Relaxed structures: GaAs0.375Sb0.625/In0.125Al0.875As on In0.1875Ga0.8125As(001)

Each layer is strained to the substrate's lattice, and an alloy is one quasirandom cell.

Bulk In0.125Al0.875As, strained in its (001) plane (In0.125Al0.875As), relaxed in r2SCAN+rVV10:
{"group": "C2", "cell": {"a": 11.466, "b": 11.466, "c": 11.397, "beta": 90.0}, "sites": [["Al", "4c", 0.1232, 0.3749, 0.8729], ["Al", "4c", 0.1233, 0.3751, 0.377], ["Al", "4c", 0.1247, 0.623, 0.6226], ["Al", "4c", 0.1248, 0.1269, 0.1272], ["Al", "4c", 0.1251, 0.1269, 0.6232], ["Al", "4c", 0.1253, 0.623, 0.127], ["Al", "4c", 0.1269, 0.8748, 0.3771], ["As", "2a", 0, 0.2501, 0], ["As", "2a", 0, 0.738, 0], ["As", "2b", 0, 0.2514, 0.5], ["As", "2b", 0, 0.75, 0.5], ["As", "4c", 0.0008, 0.4992, 0.2521], ["As", "4c", 0.006, 0.006, 0.2576], ["As", "4c", 0.2435, 0.2444, 0.2596], ["As", "4c", 0.244, 0.5062, 0.9923], ["As", "4c", 0.2494, 0.4993, 0.498], ["As", "4c", 0.2499, 0.25, 0.7499], ["In", "4c", 0.1271, 0.8755, 0.8729]]}

A superlattice of the two layers (20 Al, 35 As, 24 Ga, 4 In and 13 Sb atoms), relaxed in r2SCAN:
96
Lattice="8.1077 0 0 0 8.1077 0 0 0 35.4576" pbc="T T T"
Ga 3.946 0.001 0.809
Ga 0.114 4.076 0.839
Ga 3.946 4.051 0.849
Ga 0.113 8.083 0.829
Sb 6.072 0.014 2.311
Sb 6.079 4.04 2.328
As 2.042 8.101 2.344
As 2.035 4.061 2.362
Ga 2.031 2.024 3.79
Ga 2.083 6.084 3.761
Ga 6.085 2.024 3.945
Ga 5.991 6.085 3.887
As 0.033 2.025 5.287
As 4.026 2.026 5.279
As 4.012 6.083 5.289
Sb 0.014 6.084 5.357
Ga 4.039 0.003 6.696
Ga 4.039 4.052 6.695
Ga 0.008 0.129 6.819
Ga 0.009 3.927 6.817
Sb 2.061 0.044 8.371
Sb 6.043 0.043 8.374
Sb 2.062 4.012 8.375
Sb 6.042 4.014 8.377
Ga 2.022 6.085 9.906
Ga 6.094 6.085 9.949
Ga 2.128 2.025 10.032
Ga 5.969 2.026 10.066
As 4.023 2.019 11.541
Sb 4.031 6.092 11.527
Sb 0.02 2.028 11.562
Sb 0.034 6.086 11.562
Ga 3.982 3.95 13.018
Ga 3.985 0.108 13.059
Ga 0.102 0.008 13.19
Ga 0.101 4.053 13.183
As 2.088 0.05 14.614
As 2.105 4.016 14.581
Sb 6.03 4.021 14.614
Sb 6.051 0.046 14.651
Ga 2.156 6.075 15.944
Ga 2.065 2.05 16.102
Ga 5.913 6.073 16.168
Ga 6.067 2.051 16.296
Sb 0.048 5.992 17.458
As 0.057 2.125 17.564
As 3.96 6.082 17.62
As 4.012 2.029 17.662
In 0.055 0.049 19.116
Al 0.053 3.994 19.124
Al 4.006 4.067 19.056
Al 4.002 8.095 19.059
As 6.069 4.141 20.419
As 5.97 8.013 20.503
As 2.048 4.038 20.575
As 2.146 0.007 20.66
Al 2.058 2.038 22.029
In 6.046 2.042 21.982
Al 2.043 6.062 22.006
Al 6.066 6.06 21.962
As 4.065 6.065 23.419
As 8.098 6.077 23.391
As 0.083 2.024 23.477
As 3.965 2.032 23.537
Al 0.01 4.067 24.844
Al 0.009 8.088 24.846
Al 4.046 4.073 24.861
Al 4.045 8.08 24.863
As 6.074 4.053 26.238
As 2.035 4.066 26.258
As 2.024 8.093 26.279
As 6.084 8.103 26.258
Al 2.042 2.039 27.668
Al 6.066 2.038 27.659
Al 2.04 6.067 27.669
Al 6.065 6.066 27.658
As 8.103 2.119 29.031
As 0.002 5.984 29.006
As 4.06 2.024 29.113
As 4.048 6.081 29.092
Al 0.006 4.07 30.515
Al 4.05 4.066 30.519
In 0.006 8.091 30.528
Al 4.048 8.093 30.525
As 2.026 4.057 31.942
As 6.085 4.153 31.91
As 5.98 8.009 32.01
As 2.126 8.106 32.041
Al 2.034 2.049 33.383
Al 2.046 6.059 33.397
In 6.08 2.052 33.467
Al 6.063 6.056 33.467
As 0.04 6.075 34.829
As 0.14 2.03 34.92
As 3.917 2.048 34.913
As 4.016 6.056 34.866
